Relaxed structures: Fm-3m BaF2(111) on P21/c XeF3(10-1)

4 cells of BaF2(111) on 1 of XeF3(10-1), with [1-21] along [010]; the film is strained by −1.2% and −4.3% in the plane and +2.6% along its normal. The learned potential PET-MAD placed the film on the substrate, for up to three pairs of terminations. DFT then relaxed up to 6 Å on each side of the interface, with the rest of the substrate held and the rest of the film rigid, and the same atoms of each slab alone.

The interface (24 Ba, 102 F and 18 Xe atoms), relaxed in r2SCAN+rVV10:
144
Lattice="7.2131 0 0 0 8.5985 0 0 0 56" pbc="T T F"
F 4.309 8.28 6.806
F 2.807 5.882 6.919
F 4.903 4.331 8.206
Xe 3.604 7.118 8.237
Xe 3.554 2.836 8.326
F 2.232 1.31 8.422
F 0.636 7.8 9.036
F 6.485 1.696 9.085
F 4.358 8.363 9.583
F 2.901 5.974 9.689
Xe 7.209 0.459 10.438
F 5.857 6.235 10.36
Xe 0.018 4.758 10.514
F 1.393 3.278 10.674
F 4.329 3.582 11.443
F 2.963 1.132 11.496
F 0.736 7.854 11.818
F 6.556 1.682 11.851
F 4.996 8.178 12.798
Xe 3.607 2.412 12.864
F 2.217 5.244 12.929
Xe 3.607 6.711 12.864
F 6.51 5.696 13.682
F 0.629 3.217 13.763
F 4.236 3.718 14.204
F 2.904 1.24 14.285
F 5.824 1.692 15.038
Xe 0 0.225 15.103
Xe 0 4.524 15.103
F 1.39 7.356 15.168
F 4.309 7.808 15.921
F 2.977 5.329 16.002
F 6.584 5.83 16.443
F 0.703 3.352 16.524
Xe 3.607 2.337 17.342
F 4.996 3.804 17.277
Xe 3.607 6.636 17.342
F 2.217 0.869 17.408
F 6.51 1.321 18.161
F 0.629 7.442 18.241
F 4.236 7.943 18.682
F 2.904 5.464 18.764
F 5.824 5.916 19.516
Xe 0 0.15 19.582
F 1.39 2.982 19.647
Xe 0 4.449 19.582
F 4.309 3.434 20.4
F 2.977 0.955 20.481
F 6.584 1.456 20.922
F 0.703 7.576 21.003
F 5.012 7.982 21.734
Xe 3.653 2.234 21.817
Xe 3.646 6.505 21.795
F 2.256 5.047 21.881
F 0.625 3.027 22.779
F 6.592 5.502 22.881
F 2.984 1.065 23.242
F 4.317 3.499 23.172
F 5.889 1.396 24.056
Xe 0.081 8.551 24.12
Xe 0.121 4.266 24.214
F 1.457 7.08 24.185
F 4.488 7.105 24.686
F 2.992 4.921 25.247
F 0.829 2.991 25.52
F 6.859 5.501 25.671
F 2.536 0.425 26.055
Xe 3.858 6.297 26.351
Xe 3.753 1.955 26.475
F 4.986 3.495 26.916
F 4.823 7.742 27.281
F 3.181 5.418 27.977
F 5.769 1.322 29.112
F 5.819 5.659 29.079
F 2.218 7.802 29.06
F 2.164 3.355 29.151
Ba 0.985 1.286 30.045
Ba 4.622 3.504 30
Ba 1.028 5.599 29.988
Ba 4.618 7.78 30.104
F 3.435 1.335 31.013
F 7.039 3.474 30.99
F 3.435 5.622 31.018
F 7.061 7.726 31.015
F 0.99 1.306 32.702
F 4.608 3.47 32.692
F 1.002 5.604 32.684
F 4.608 7.766 32.742
Ba 3.428 1.323 33.683
Ba 7.033 3.464 33.671
Ba 3.424 5.607 33.687
Ba 7.043 7.752 33.692
F 5.859 1.311 34.641
F 2.252 3.461 34.641
F 5.859 5.611 34.641
F 2.252 7.76 34.641
F 3.414 1.313 36.382
F 7.02 3.463 36.382
F 3.414 5.612 36.382
F 7.02 7.762 36.382
Ba 5.839 1.313 37.335
Ba 2.232 3.462 37.335
Ba 5.839 5.612 37.335
Ba 2.232 7.761 37.335
F 1.05 1.311 38.287
F 4.657 3.461 38.287
F 1.05 5.611 38.287
F 4.657 7.76 38.287
F 5.818 1.313 40.028
F 2.212 3.463 40.028
F 5.818 5.612 40.028
F 2.212 7.762 40.028
Ba 1.03 1.313 40.981
Ba 4.637 3.462 40.981
Ba 1.03 5.612 40.981
Ba 4.637 7.761 40.981
F 3.455 1.311 41.933
F 7.061 3.461 41.933
F 3.455 5.611 41.933
F 7.061 7.76 41.933
F 1.01 1.313 43.674
F 4.616 3.463 43.674
F 1.01 5.612 43.674
F 4.616 7.762 43.674
Ba 3.439 1.312 44.637
Ba 7.045 3.462 44.637
Ba 3.439 5.612 44.637
Ba 7.045 7.761 44.637
F 5.872 1.312 45.606
F 2.265 3.462 45.606
F 5.872 5.612 45.606
F 2.265 7.761 45.606
F 3.428 1.309 47.308
F 7.035 3.459 47.308
F 3.428 5.609 47.308
F 7.035 7.758 47.308
Ba 5.853 1.308 48.28
Ba 2.246 3.458 48.28
Ba 5.853 5.607 48.28
Ba 2.246 7.757 48.28
F 1.067 1.31 49.188
F 4.674 3.459 49.188
F 1.067 5.609 49.188
F 4.674 7.758 49.188

The strained slab of Fm-3m BaF2(111) alone (24 Ba and 48 F atoms), relaxed in r2SCAN+rVV10:
72
Lattice="7.2131 0 0 0 8.5985 0 0 0 33.6" pbc="T T F"
F 5.834 1.302 6.773
F 2.229 3.453 6.772
F 5.835 5.601 6.77
F 2.228 7.752 6.774
Ba 1.045 1.3 7.678
Ba 4.652 3.45 7.678
Ba 1.046 5.599 7.678
Ba 4.651 7.748 7.681
F 3.472 1.301 8.652
F 7.08 3.45 8.651
F 3.472 5.598 8.652
F 7.079 7.749 8.652
F 1.03 1.302 10.352
F 4.636 3.452 10.353
F 1.03 5.601 10.352
F 4.635 7.75 10.353
Ba 3.46 1.301 11.321
Ba 7.066 3.45 11.321
Ba 3.459 5.599 11.322
Ba 7.066 7.749 11.321
F 5.892 1.301 12.283
F 2.285 3.451 12.283
F 5.892 5.6 12.283
F 2.285 7.75 12.283
F 3.447 1.303 14.024
F 7.053 3.452 14.024
F 3.447 5.602 14.024
F 7.053 7.752 14.024
Ba 5.872 1.302 14.976
Ba 2.265 3.452 14.976
Ba 5.872 5.602 14.976
Ba 2.265 7.751 14.976
F 1.083 1.301 15.929
F 4.689 3.451 15.929
F 1.083 5.6 15.929
F 4.689 7.75 15.929
F 5.851 1.303 17.669
F 2.244 3.452 17.669
F 5.851 5.602 17.669
F 2.244 7.752 17.669
Ba 1.063 1.302 18.622
Ba 4.669 3.452 18.622
Ba 1.063 5.602 18.622
Ba 4.669 7.751 18.622
F 3.487 1.301 19.574
F 7.094 3.451 19.574
F 3.487 5.6 19.574
F 7.094 7.75 19.574
F 1.042 1.303 21.315
F 4.649 3.452 21.315
F 1.042 5.602 21.315
F 4.649 7.752 21.315
Ba 3.472 1.302 22.279
Ba 7.078 3.452 22.279
Ba 3.472 5.601 22.279
Ba 7.078 7.751 22.279
F 5.904 1.302 23.247
F 2.298 3.452 23.247
F 5.904 5.601 23.247
F 2.298 7.751 23.247
F 3.461 1.299 24.949
F 7.068 3.449 24.949
F 3.461 5.598 24.949
F 7.068 7.748 24.949
Ba 5.886 1.298 25.922
Ba 2.279 3.448 25.922
Ba 5.886 5.597 25.922
Ba 2.279 7.747 25.922
F 1.1 1.299 26.83
F 4.707 3.449 26.83
F 1.1 5.598 26.83
F 4.707 7.748 26.83
